Relaxed structures from a DFT study of atomic Cl adsorbed on bare RuO2(110)

They can include metastable forms and reference structures, such as a clean host or a free molecule. Learned potentials proposed many of the starting structures, and made any amorphous part.

A slab (1 Cl, 72 O and 36 Ru atoms, net moment 9.9 μB), relaxed in r2SCAN+rVV10 with the first 36 atoms held:
109
Lattice="11.253 0 0 -4.1649 10.4539 0 0 0 26" pbc="T T F"
O 0 0 5
O 8.683 1.742 5
O 6.114 3.484 5
O 3.544 5.227 5
O 0.975 6.969 5
O -1.594 8.711 5
O 2.367 0.725 6.229
Ru 4.341 0.871 6.229
Ru 9.967 0.871 6.229
O 6.316 1.017 6.229
O -0.202 2.467 6.229
Ru 1.772 2.613 6.229
Ru 7.398 2.613 6.229
O 3.747 2.759 6.229
O 8.481 4.21 6.229
Ru -0.797 4.356 6.229
Ru 4.829 4.356 6.229
O 1.177 4.501 6.229
O 5.911 5.952 6.229
Ru 2.26 6.098 6.229
Ru 7.886 6.098 6.229
O -1.392 6.244 6.229
O 3.342 7.694 6.229
Ru -0.31 7.84 6.229
Ru 5.316 7.84 6.229
O 7.29 7.986 6.229
O 0.773 9.436 6.229
Ru -2.879 9.582 6.229
Ru 2.747 9.582 6.229
O 4.721 9.728 6.229
O 0 0 7.457
O 8.683 1.742 7.457
O 6.114 3.484 7.457
O 3.544 5.227 7.457
O 0.975 6.969 7.457
O -1.594 8.711 7.457
O 4.341 0.869 8.105
O 1.776 2.609 8.104
O -0.799 4.355 8.099
O 7.885 6.097 8.101
O 5.317 7.837 8.099
O 2.741 9.585 8.104
Ru 5.609 0.009 9.343
Ru 3.073 1.729 9.343
Ru 0.486 3.482 9.318
Ru -2.083 5.225 9.326
Ru 6.599 6.967 9.326
Ru 4.03 8.71 9.318
O 1.976 0.142 9.382
O 6.706 1.595 9.38
Ru 8.682 1.74 9.415
O -0.596 1.886 9.374
O 4.141 3.335 9.381
Ru 6.114 3.484 9.417
O 8.089 3.629 9.379
O 1.568 5.079 9.373
Ru 3.543 5.225 9.415
O 5.517 5.372 9.378
O -1.001 6.82 9.378
Ru 0.974 6.967 9.415
O 2.949 7.113 9.375
O 7.681 8.563 9.377
Ru -1.597 8.708 9.417
O 0.377 8.857 9.382
O 5.113 10.306 9.374
Ru 7.087 10.452 9.415
O 4.341 0.869 10.618
O 1.77 2.612 10.551
O -0.797 4.352 10.567
O 7.885 6.096 10.567
O 5.314 7.839 10.567
O 2.746 9.581 10.551
O 8.687 1.739 11.337
O 6.118 3.49 11.336
O 3.54 5.228 11.337
O 0.975 6.96 11.337
O -1.604 8.7 11.336
O 7.081 10.451 11.337
Ru 1.774 2.608 12.396
Ru -0.798 4.351 12.419
Ru 7.884 6.095 12.419
Ru 5.313 7.838 12.419
Ru 2.74 9.582 12.396
O 2.356 0.743 12.574
Ru 4.34 0.868 12.587
O 6.324 0.992 12.574
O -0.186 2.48 12.611
O 3.722 2.757 12.574
O 8.493 4.226 12.618
O 1.166 4.476 12.611
O 5.923 5.969 12.617
O -1.408 6.22 12.618
O 3.349 7.714 12.611
O 7.275 7.963 12.618
O 0.793 9.432 12.574
O 4.701 9.709 12.611
Ru 9.966 0.868 12.667
Ru 7.397 2.604 12.653
Ru 4.822 4.35 12.652
Ru 2.257 6.094 12.668
Ru -0.307 7.839 12.653
Ru -2.882 9.585 12.653
O 8.692 1.744 13.773
O 6.115 3.485 13.754
O 3.543 5.236 13.772
O 0.972 6.954 13.774
O -1.6 8.705 13.755
O 7.076 10.445 13.773
Cl 4.34 0.869 14.857

A slab (1 Cl, 72 O and 36 Ru atoms, net moment 5.5 μB), relaxed in rev-vdW-DF2 with the first 36 atoms held:
109
Lattice="11.316 0 0 -4.1882 10.5124 0 0 0 26.1456" pbc="T T F"
O 0 0 5.028
O 8.732 1.752 5.028
O 6.148 3.503 5.028
O 3.564 5.256 5.028
O 0.981 7.008 5.028
O -1.603 8.76 5.028
O 2.38 0.729 6.264
Ru 4.365 0.876 6.264
Ru 10.023 0.876 6.264
O 6.351 1.023 6.264
O -0.203 2.481 6.264
Ru 1.782 2.628 6.264
Ru 7.439 2.628 6.264
O 3.768 2.775 6.264
O 8.528 4.234 6.264
Ru -0.802 4.38 6.264
Ru 4.856 4.38 6.264
O 1.184 4.526 6.264
O 5.944 5.985 6.264
Ru 2.273 6.132 6.264
Ru 7.93 6.132 6.264
O -1.4 6.279 6.264
O 3.361 7.737 6.264
Ru -0.312 7.884 6.264
Ru 5.346 7.884 6.264
O 7.331 8.031 6.264
O 0.777 9.489 6.264
Ru -2.895 9.636 6.264
Ru 2.762 9.636 6.264
O 4.747 9.783 6.264
O 0 0 7.499
O 8.732 1.752 7.499
O 6.148 3.503 7.499
O 3.564 5.256 7.499
O 0.981 7.008 7.499
O -1.603 8.76 7.499
O 4.368 0.874 8.161
O 1.781 2.628 8.157
O -0.802 4.38 8.158
O 7.931 6.132 8.157
O 5.344 7.886 8.162
O 2.762 9.636 8.162
O 1.98 0.139 9.426
O 6.754 1.612 9.431
Ru 3.075 1.751 9.369
O -0.603 1.891 9.43
O 4.167 3.365 9.427
Ru 0.491 3.503 9.374
O 8.128 3.643 9.429
O 1.584 5.116 9.43
Ru -2.094 5.256 9.374
O 5.545 5.395 9.427
O -1.001 6.869 9.43
Ru 6.638 7.008 9.369
O 2.959 7.148 9.431
O 7.732 8.62 9.427
Ru 4.04 8.77 9.387
O 0.378 8.898 9.431
O 5.146 10.374 9.431
Ru 1.485 10.502 9.387
Ru 0 0 9.455
Ru 8.733 1.753 9.456
Ru 6.148 3.504 9.455
Ru 3.564 5.256 9.455
Ru 0.98 7.007 9.456
Ru -1.604 8.76 9.455
O 4.369 0.874 10.589
O 1.783 2.627 10.604
O -0.802 4.38 10.601
O 7.93 6.133 10.604
O 5.344 7.886 10.589
O 2.762 9.636 10.644
O 8.735 1.756 11.384
O 6.146 3.506 11.387
O 3.566 5.254 11.387
O 0.977 7.004 11.384
O -1.607 8.761 11.387
O -4.185 10.511 11.387
Ru 4.37 0.873 12.461
Ru 1.784 2.627 12.482
Ru -0.801 4.38 12.475
Ru 7.929 6.133 12.482
Ru 5.343 7.886 12.461
O 2.402 0.751 12.629
O 6.327 1.01 12.595
O -0.186 2.505 12.629
O 3.755 2.746 12.629
O 8.545 4.257 12.628
O 1.168 4.502 12.628
O 5.958 6.013 12.629
O -1.417 6.254 12.629
O 3.386 7.75 12.595
O 7.311 8.008 12.629
O 0.779 9.518 12.595
Ru 2.762 9.636 12.617
O 4.745 9.754 12.595
Ru 10.022 0.867 12.692
Ru 7.433 2.623 12.693
Ru 4.856 4.38 12.707
Ru 2.279 6.137 12.692
Ru -0.31 7.892 12.693
Ru -2.896 9.636 12.708
O 0.01 0.011 13.791
O 8.736 1.757 13.765
O 6.157 3.517 13.792
O 3.556 5.242 13.791
O 0.976 7.003 13.765
O -1.613 8.748 13.792
Cl 2.762 9.636 14.909

A slab (1 Cl, 72 O and 36 Ru atoms, net moment 7.7 μB), relaxed in vdW-DF2 with the first 36 atoms held:
109
Lattice="11.6063 0 0 -4.2956 10.7821 0 0 0 26.8164" pbc="T T F"
O 0 0 5.157
O 8.956 1.797 5.157
O 6.306 3.593 5.157
O 3.655 5.391 5.157
O 1.006 7.188 5.157
O -1.644 8.985 5.157
O 2.441 0.748 6.425
Ru 4.477 0.898 6.425
Ru 10.28 0.898 6.425
O 6.514 1.049 6.425
O -0.208 2.545 6.425
Ru 1.828 2.695 6.425
Ru 7.63 2.695 6.425
O 3.865 2.846 6.425
O 8.747 4.342 6.425
Ru -0.822 4.493 6.425
Ru 4.981 4.493 6.425
O 1.214 4.642 6.425
O 6.097 6.139 6.425
Ru 2.331 6.29 6.425
Ru 8.134 6.29 6.425
O -1.436 6.44 6.425
O 3.447 7.936 6.425
Ru -0.32 8.086 6.425
Ru 5.483 8.086 6.425
O 7.519 8.237 6.425
O 0.797 9.732 6.425
Ru -2.969 9.883 6.425
Ru 2.833 9.883 6.425
O 4.869 10.034 6.425
O 0 0 7.691
O 8.956 1.797 7.691
O 6.306 3.593 7.691
O 3.655 5.391 7.691
O 1.006 7.188 7.691
O -1.644 8.985 7.691
O 4.48 0.897 8.371
O 1.827 2.696 8.368
O -0.822 4.493 8.368
O 8.135 6.289 8.367
O 5.482 8.088 8.371
O 2.833 9.884 8.375
Ru 3.155 1.796 9.613
Ru 0.504 3.594 9.62
Ru -2.148 5.392 9.62
Ru 6.808 7.189 9.613
Ru 4.142 8.996 9.636
Ru 1.525 10.771 9.636
Ru 0.001 0 9.698
O 2.034 0.147 9.668
O 6.925 1.65 9.675
Ru 8.957 1.798 9.699
O -0.616 1.943 9.672
O 4.272 3.448 9.669
Ru 6.306 3.594 9.699
O 8.339 3.741 9.672
O 1.623 5.245 9.672
Ru 3.656 5.391 9.699
O 5.69 5.537 9.669
O -1.028 7.043 9.672
Ru 1.005 7.187 9.699
O 3.037 7.336 9.674
O 7.928 8.839 9.669
Ru -1.645 8.985 9.699
O 0.391 9.13 9.675
O 5.276 10.638 9.675
O 4.482 0.897 10.873
O 1.83 2.695 10.888
O -0.822 4.493 10.885
O 8.133 6.29 10.888
O 5.481 8.089 10.873
O 2.833 9.884 10.93
O 0.004 0 11.675
O 8.959 1.801 11.672
O 6.305 3.597 11.676
O 3.658 5.389 11.676
O 1.004 7.186 11.672
O -1.647 8.986 11.675
Ru 4.482 0.897 12.784
Ru 1.83 2.695 12.809
Ru -0.821 4.493 12.802
Ru 8.134 6.291 12.809
Ru 5.481 8.089 12.785
O 6.486 1.04 12.937
O 3.477 7.946 12.937
O 0.795 9.765 12.938
O 4.872 10.004 12.937
O 2.465 0.773 12.97
Ru 10.281 0.89 13.023
O -0.19 2.57 12.969
Ru 7.624 2.692 13.024
O 3.851 2.817 12.97
O 8.764 4.368 12.969
Ru 4.982 4.493 13.046
O 1.199 4.618 12.968
O 6.113 6.17 12.97
Ru 2.339 6.294 13.023
O -1.453 6.416 12.968
Ru -0.318 8.096 13.024
O 7.498 8.213 12.969
Ru -2.969 9.884 13.046
Ru 2.834 9.884 12.963
O 8.958 1.8 14.117
O 1.004 7.186 14.117
O 0.014 0.007 14.153
O 6.309 3.609 14.154
O 3.655 5.377 14.153
O -1.657 8.979 14.154
Cl 2.834 9.884 15.306

A slab (1 Cl, 72 O and 36 Ru atoms, net moment 7.3 μB), relaxed in RPBE with the first 36 atoms held:
109
Lattice="11.4398 0 0 -4.234 10.6274 0 0 0 26.4316" pbc="T T F"
O 0 0 5.083
O 8.827 1.771 5.083
O 6.216 3.542 5.083
O 3.603 5.314 5.083
O 0.991 7.085 5.083
O -1.621 8.856 5.083
O 2.406 0.737 6.332
Ru 4.413 0.885 6.332
Ru 10.133 0.885 6.332
O 6.421 1.034 6.332
O -0.205 2.508 6.332
Ru 1.801 2.656 6.332
Ru 7.521 2.656 6.332
O 3.809 2.805 6.332
O 8.622 4.28 6.332
Ru -0.81 4.428 6.332
Ru 4.909 4.428 6.332
O 1.196 4.576 6.332
O 6.009 6.051 6.332
Ru 2.297 6.199 6.332
Ru 8.017 6.199 6.332
O -1.415 6.348 6.332
O 3.398 7.822 6.332
Ru -0.315 7.97 6.332
Ru 5.404 7.97 6.332
O 7.411 8.119 6.332
O 0.786 9.593 6.332
Ru -2.927 9.741 6.332
Ru 2.793 9.741 6.332
O 4.799 9.889 6.332
O 0 0 7.581
O 8.827 1.771 7.581
O 6.216 3.542 7.581
O 3.603 5.314 7.581
O 0.991 7.085 7.581
O -1.621 8.856 7.581
O 1.801 2.657 8.245
O -0.81 4.428 8.246
O 8.017 6.199 8.245
O 4.417 0.883 8.25
O 5.401 7.973 8.251
O 2.792 9.741 8.254
O 2.002 0.14 9.533
O 6.829 1.629 9.54
Ru 3.11 1.77 9.472
O -0.61 1.911 9.536
O 4.214 3.402 9.533
Ru 0.496 3.542 9.478
O 8.216 3.683 9.536
O 1.602 5.173 9.536
Ru -2.118 5.314 9.478
O 5.605 5.454 9.533
O -1.011 6.945 9.536
Ru 6.709 7.086 9.472
O 2.99 7.226 9.54
O 7.817 8.715 9.533
Ru 4.081 8.868 9.497
O 0.383 8.994 9.54
O 5.202 10.489 9.54
Ru 1.504 10.615 9.497
Ru 0 0 9.564
Ru 8.828 1.772 9.566
Ru 6.215 3.542 9.565
Ru 3.603 5.313 9.565
Ru 0.99 7.084 9.566
Ru -1.621 8.856 9.565
O 4.418 0.882 10.714
O 1.803 2.655 10.727
O -0.81 4.428 10.723
O 8.016 6.2 10.726
O 5.401 7.973 10.715
O 2.792 9.741 10.776
O 0.001 -0.001 11.518
O 8.83 1.774 11.515
O 6.215 3.543 11.518
O 3.604 5.313 11.518
O 0.989 7.082 11.515
O -1.623 8.856 11.518
Ru 4.418 0.882 12.597
Ru 1.804 2.655 12.617
Ru -0.81 4.427 12.611
Ru 8.015 6.2 12.617
Ru 5.401 7.973 12.598
O 2.431 0.763 12.79
Ru 10.135 0.876 12.843
O 6.391 1.019 12.763
O -0.184 2.536 12.784
Ru 7.513 2.654 12.844
O 3.794 2.772 12.79
O 8.641 4.309 12.784
O 1.178 4.546 12.784
O 6.026 6.083 12.789
Ru 2.306 6.202 12.843
O -1.436 6.319 12.785
O 3.428 7.836 12.763
Ru -0.316 7.98 12.844
O 7.388 8.092 12.789
O 0.788 9.627 12.764
Ru 2.792 9.741 12.792
O 4.797 9.856 12.763
Ru 4.91 4.428 12.868
Ru -2.928 9.741 12.869
O 8.834 1.78 13.912
O 0.985 7.076 13.912
O 0.015 0.01 13.957
O 6.22 3.559 13.958
O 3.599 5.296 13.957
O -1.636 8.845 13.958
Cl 2.792 9.741 15.108

A slab (72 O and 36 Ru atoms, net moment 5.6 μB), relaxed in rev-vdW-DF2 with the first 36 atoms held:
108
Lattice="11.316 0 0 -4.1882 10.5124 0 0 0 26.1456" pbc="T T F"
O 0 0 5.028
O 8.732 1.752 5.028
O 6.148 3.503 5.028
O 3.564 5.256 5.028
O 0.981 7.008 5.028
O -1.603 8.76 5.028
O 2.38 0.729 6.264
Ru 4.365 0.876 6.264
Ru 10.023 0.876 6.264
O 6.351 1.023 6.264
O -0.203 2.481 6.264
Ru 1.782 2.628 6.264
Ru 7.439 2.628 6.264
O 3.768 2.775 6.264
O 8.528 4.234 6.264
Ru -0.802 4.38 6.264
Ru 4.856 4.38 6.264
O 1.184 4.526 6.264
O 5.944 5.985 6.264
Ru 2.273 6.132 6.264
Ru 7.93 6.132 6.264
O -1.4 6.279 6.264
O 3.361 7.737 6.264
Ru -0.312 7.884 6.264
Ru 5.346 7.884 6.264
O 7.331 8.031 6.264
O 0.777 9.489 6.264
Ru -2.895 9.636 6.264
Ru 2.762 9.636 6.264
O 4.747 9.783 6.264
O 0 0 7.499
O 8.732 1.752 7.499
O 6.148 3.503 7.499
O 3.564 5.256 7.499
O 0.981 7.008 7.499
O -1.603 8.76 7.499
O 4.366 0.876 8.158
O 1.782 2.628 8.158
O -0.802 4.38 8.158
O 7.93 6.132 8.158
O 5.346 7.884 8.158
O 2.762 9.636 8.158
Ru 5.658 0 9.373
O 1.98 0.139 9.431
O 6.752 1.613 9.431
Ru 3.074 1.752 9.373
O -0.604 1.891 9.431
O 4.168 3.365 9.431
Ru 0.49 3.504 9.373
O 8.128 3.643 9.431
O 1.584 5.117 9.431
Ru -2.094 5.256 9.373
O 5.544 5.395 9.431
O -1 6.869 9.431
Ru 6.638 7.008 9.373
O 2.96 7.147 9.431
O 7.732 8.621 9.431
Ru 4.054 8.76 9.374
O 0.376 8.899 9.431
O 5.148 10.373 9.431
Ru 0 0 9.457
Ru 8.732 1.752 9.457
Ru 6.148 3.504 9.457
Ru 3.564 5.256 9.457
Ru 0.98 7.008 9.457
Ru -1.604 8.76 9.457
O 4.366 0.876 10.601
O 1.782 2.628 10.601
O -0.802 4.38 10.601
O 7.93 6.132 10.601
O 5.346 7.884 10.601
O 2.762 9.636 10.601
O 0 0 11.39
O 8.732 1.752 11.39
O 6.148 3.504 11.39
O 3.564 5.256 11.39
O 0.98 7.008 11.39
O -1.604 8.76 11.39
Ru 4.366 0.876 12.478
Ru 1.782 2.628 12.478
Ru -0.802 4.38 12.478
Ru 7.93 6.132 12.478
Ru 5.346 7.884 12.478
Ru 2.762 9.636 12.478
O 2.397 0.753 12.627
O 6.335 0.999 12.627
O -0.187 2.505 12.627
O 3.751 2.751 12.627
O 8.545 4.257 12.627
O 1.167 4.503 12.627
O 5.961 6.009 12.628
O -1.417 6.255 12.627
O 3.377 7.761 12.627
O 7.315 8.007 12.627
O 0.793 9.514 12.627
O 4.731 9.759 12.627
Ru 10.024 0.876 12.7
Ru 7.44 2.628 12.7
Ru 4.856 4.38 12.7
Ru 2.272 6.132 12.7
Ru -0.312 7.884 12.7
Ru -2.896 9.636 12.7
O 0 0 13.793
O 8.732 1.752 13.793
O 6.148 3.504 13.793
O 3.564 5.256 13.793
O 0.98 7.008 13.793
O -1.604 8.76 13.793

A slab (72 O and 36 Ru atoms, net moment 7.8 μB), relaxed in vdW-DF2 with the first 36 atoms held:
108
Lattice="11.6063 0 0 -4.2956 10.7821 0 0 0 26.8164" pbc="T T F"
O 0 0 5.157
O 8.956 1.797 5.157
O 6.306 3.593 5.157
O 3.655 5.391 5.157
O 1.006 7.188 5.157
O -1.644 8.985 5.157
O 2.441 0.748 6.425
Ru 4.477 0.898 6.425
Ru 10.28 0.898 6.425
O 6.514 1.049 6.425
O -0.208 2.545 6.425
Ru 1.828 2.695 6.425
Ru 7.63 2.695 6.425
O 3.865 2.846 6.425
O 8.747 4.342 6.425
Ru -0.822 4.493 6.425
Ru 4.981 4.493 6.425
O 1.214 4.642 6.425
O 6.097 6.139 6.425
Ru 2.331 6.29 6.425
Ru 8.134 6.29 6.425
O -1.436 6.44 6.425
O 3.447 7.936 6.425
Ru -0.32 8.086 6.425
Ru 5.483 8.086 6.425
O 7.519 8.237 6.425
O 0.797 9.732 6.425
Ru -2.969 9.883 6.425
Ru 2.833 9.883 6.425
O 4.869 10.034 6.425
O 0 0 7.691
O 8.956 1.797 7.691
O 6.306 3.593 7.691
O 3.655 5.391 7.691
O 1.006 7.188 7.691
O -1.644 8.985 7.691
O 4.478 0.898 8.368
O 1.828 2.695 8.368
O -0.822 4.492 8.368
O 8.133 6.29 8.368
O 5.483 8.086 8.368
O 2.833 9.883 8.368
Ru 5.803 0 9.62
Ru 3.153 1.797 9.62
Ru 0.503 3.594 9.62
Ru -2.148 5.391 9.62
Ru 6.808 7.188 9.62
Ru 4.158 8.985 9.62
Ru 0 0 9.7
O 2.033 0.145 9.673
O 6.923 1.651 9.673
Ru 8.956 1.797 9.701
O -0.617 1.943 9.673
O 4.273 3.448 9.673
Ru 6.306 3.594 9.701
O 8.339 3.74 9.673
O 1.622 5.245 9.673
Ru 3.655 5.391 9.701
O 5.689 5.537 9.673
O -1.028 7.042 9.673
Ru 1.005 7.188 9.701
O 3.038 7.334 9.673
O 7.928 8.839 9.673
Ru -1.645 8.985 9.701
O 0.388 9.131 9.673
O 5.278 10.636 9.673
O 4.478 0.898 10.886
O 1.828 2.695 10.886
O -0.822 4.492 10.886
O 8.133 6.29 10.886
O 5.483 8.086 10.886
O 2.833 9.884 10.886
O 0 0 11.679
O 8.956 1.797 11.679
O 6.306 3.594 11.679
O 3.655 5.391 11.679
O 1.005 7.188 11.679
O -1.645 8.985 11.679
Ru 4.478 0.898 12.806
Ru 1.828 2.696 12.806
Ru -0.823 4.492 12.806
Ru 8.133 6.29 12.806
Ru 5.483 8.086 12.806
Ru 2.833 9.884 12.806
O 2.459 0.773 12.972
Ru 10.281 0.899 13.035
O 6.497 1.024 12.972
O -0.192 2.57 12.973
Ru 7.631 2.696 13.035
O 3.847 2.821 12.972
O 8.764 4.367 12.973
Ru 4.98 4.492 13.035
O 1.197 4.618 12.973
O 6.114 6.164 12.973
Ru 2.33 6.29 13.035
O -1.454 6.415 12.973
O 3.464 7.961 12.973
Ru -0.32 8.086 13.035
O 7.502 8.212 12.973
O 0.813 9.758 12.972
Ru -2.97 9.884 13.035
O 4.852 10.009 12.973
O 0 0 14.152
O 8.956 1.797 14.152
O 6.305 3.594 14.152
O 3.655 5.391 14.152
O 1.005 7.188 14.152
O -1.645 8.985 14.152

A slab (72 O and 36 Ru atoms, net moment 7.2 μB), relaxed in RPBE with the first 36 atoms held:
108
Lattice="11.4398 0 0 -4.234 10.6274 0 0 0 26.4316" pbc="T T F"
O 0 0 5.083
O 8.827 1.771 5.083
O 6.216 3.542 5.083
O 3.603 5.314 5.083
O 0.991 7.085 5.083
O -1.621 8.856 5.083
O 2.406 0.737 6.332
Ru 4.413 0.885 6.332
Ru 10.133 0.885 6.332
O 6.421 1.034 6.332
O -0.205 2.508 6.332
Ru 1.801 2.656 6.332
Ru 7.521 2.656 6.332
O 3.809 2.805 6.332
O 8.622 4.28 6.332
Ru -0.81 4.428 6.332
Ru 4.909 4.428 6.332
O 1.196 4.576 6.332
O 6.009 6.051 6.332
Ru 2.297 6.199 6.332
Ru 8.017 6.199 6.332
O -1.415 6.348 6.332
O 3.398 7.822 6.332
Ru -0.315 7.97 6.332
Ru 5.404 7.97 6.332
O 7.411 8.119 6.332
O 0.786 9.593 6.332
Ru -2.927 9.741 6.332
Ru 2.793 9.741 6.332
O 4.799 9.889 6.332
O 0 0 7.581
O 8.827 1.771 7.581
O 6.216 3.542 7.581
O 3.603 5.314 7.581
O 0.991 7.085 7.581
O -1.621 8.856 7.581
O 4.414 0.885 8.246
O 1.802 2.657 8.246
O -0.811 4.428 8.246
O 8.017 6.199 8.246
O 5.404 7.97 8.246
O 2.792 9.742 8.246
Ru 5.72 0 9.478
O 2.002 0.14 9.538
O 6.826 1.631 9.538
Ru 3.108 1.771 9.478
O -0.611 1.911 9.538
O 4.214 3.402 9.538
Ru 0.496 3.542 9.478
O 8.217 3.682 9.538
O 1.601 5.173 9.538
Ru -2.117 5.314 9.478
O 5.605 5.454 9.538
O -1.011 6.945 9.538
Ru 6.711 7.085 9.478
O 2.992 7.225 9.538
O 7.817 8.716 9.538
Ru 4.098 8.856 9.478
O 0.38 8.996 9.538
O 5.204 10.487 9.538
Ru 0 0 9.568
Ru 8.828 1.771 9.568
Ru 6.215 3.542 9.568
Ru 3.603 5.314 9.568
Ru 0.991 7.085 9.568
Ru -1.621 8.856 9.568
O 4.414 0.885 10.725
O 1.802 2.657 10.725
O -0.811 4.428 10.725
O 8.017 6.199 10.725
O 5.405 7.97 10.725
O 2.792 9.742 10.725
O 0 0 11.523
O 8.827 1.771 11.523
O 6.215 3.542 11.523
O 3.603 5.314 11.523
O 0.991 7.085 11.523
O -1.622 8.856 11.523
Ru 4.414 0.885 12.615
Ru 1.801 2.657 12.615
Ru -0.811 4.428 12.615
Ru 8.017 6.199 12.615
Ru 5.404 7.97 12.615
Ru 2.792 9.742 12.615
O 2.425 0.765 12.789
O 6.402 1.006 12.789
O -0.187 2.536 12.789
O 3.79 2.777 12.789
O 8.64 4.308 12.789
O 1.177 4.548 12.789
O 6.028 6.079 12.789
O -1.435 6.32 12.789
O 3.416 7.85 12.789
O 7.393 8.091 12.789
O 0.804 9.621 12.789
O 4.78 9.862 12.789
Ru 10.134 0.886 12.858
Ru 7.521 2.657 12.858
Ru 4.909 4.428 12.858
Ru 2.297 6.199 12.858
Ru -0.316 7.97 12.858
Ru -2.928 9.742 12.858
O 0 0 13.957
O 8.827 1.771 13.957
O 6.215 3.542 13.957
O 3.603 5.313 13.957
O 0.991 7.085 13.957
O -1.622 8.856 13.957
